Relaxed structures from a DFT study of gaseous TiPhCl3; name: trichloro(phenyl)titanium

They can include metastable forms and fragments. An ion may have rearranged or come apart. Learned potentials proposed many of the starting structures.

The neutral form of TiPhCl3 (6 C, 3 Cl, 5 H and 1 Ti atoms, singlet), relaxed in ωB97X-D3(BJ):
15
pbc="F F F"
Ti -1.968 -0.338 -1.575
C 0.466 0.895 -0.59
C 1.566 1.125 0.238
C 1.759 0.331 1.372
C 0.859 -0.691 1.681
C -0.243 -0.926 0.856
C -0.444 -0.133 -0.286
H 0.323 1.522 -1.477
H 2.272 1.925 -0.001
H 2.621 0.512 2.02
H 1.016 -1.309 2.57
H -0.944 -1.727 1.103
Cl -3.18 -1.986 -0.838
Cl -3.034 1.559 -1.559
Cl -1.071 -0.759 -3.512

The cation of TiPhCl3 (6 C, 3 Cl, 5 H and 1 Ti atoms, charge +1, doublet), relaxed in ωB97X-D3(BJ):
15
pbc="F F F"
Ti -1.556 -0.568 1.91
C -0.374 1.265 -0.219
C 0.084 1.175 -1.521
C 1.041 0.189 -1.854
C 1.54 -0.721 -0.895
C 1.092 -0.644 0.411
C 0.001 0.228 0.679
H -1.075 2.049 0.081
H -0.263 1.882 -2.279
H 1.453 0.171 -2.868
H 2.299 -1.455 -1.177
H 1.498 -1.3 1.187
Cl -2.563 -1.858 0.541
Cl -0.509 -1.56 3.481
Cl -2.668 1.147 2.522

The anion of TiPhCl3 (6 C, 3 Cl, 5 H and 1 Ti atoms, charge -1, doublet), relaxed in ωB97X-D3(BJ):
15
pbc="F F F"
Ti -1.518 -0.504 2.103
C -0.155 1.132 -0.025
C 0.625 1.47 -1.136
C 1.313 0.473 -1.837
C 1.21 -0.854 -1.413
C 0.426 -1.18 -0.3
C -0.279 -0.199 0.424
H -0.682 1.934 0.506
H 0.698 2.515 -1.457
H 1.924 0.731 -2.708
H 1.745 -1.643 -1.954
H 0.361 -2.227 0.015
Cl -1.323 -2.757 2.446
Cl -0.737 0.847 3.788
Cl -3.61 0.262 1.55

The neutral form of TiPhCl2 (6 C, 2 Cl, 5 H and 1 Ti atoms, doublet), relaxed in ωB97X-D3(BJ):
14
pbc="F F F"
Ti -0.804 0.605 2.568
C 0.185 -1.16 0.319
C 0.589 -1.46 -0.983
C 0.61 -0.456 -1.954
C 0.226 0.848 -1.629
C -0.181 1.147 -0.327
C -0.207 0.148 0.667
H 0.175 -1.956 1.071
H 0.891 -2.479 -1.243
H 0.928 -0.691 -2.974
H 0.245 1.631 -2.392
H -0.479 2.173 -0.085
Cl -0.776 -1.061 4.028
Cl -1.402 2.709 2.933

The cation of TiPhCl2 (6 C, 2 Cl, 5 H and 1 Ti atoms, charge +1, singlet), relaxed in ωB97X-D3(BJ):
14
pbc="F F F"
Ti -1.42 0.768 1.925
C 0.197 -1.393 0.187
C 0.936 -1.318 -0.988
C 1.096 -0.094 -1.666
C 0.525 1.08 -1.186
C -0.221 1.008 -0.001
C -0.378 -0.214 0.669
H 0.066 -2.338 0.719
H 1.399 -2.222 -1.393
H 1.682 -0.064 -2.588
H 0.651 2.028 -1.713
H -0.664 1.975 0.35
Cl -0.446 0.731 3.814
Cl -3.421 0.051 1.871

The anion of TiPhCl2 (6 C, 2 Cl, 5 H and 1 Ti atoms, charge -1, triplet), relaxed in ωB97X-D3(BJ):
14
pbc="F F F"
Ti -1.841 -0.577 2.159
C 0.824 -0.729 0.48
C 1.73 -0.464 -0.553
C 1.38 0.413 -1.586
C 0.117 1.012 -1.565
C -0.777 0.735 -0.522
C -0.462 -0.143 0.539
H 1.134 -1.423 1.273
H 2.716 -0.944 -0.555
H 2.084 0.626 -2.398
H -0.173 1.702 -2.367
H -1.76 1.224 -0.536
Cl -3.868 0.553 1.75
Cl -1.101 -1.983 3.881
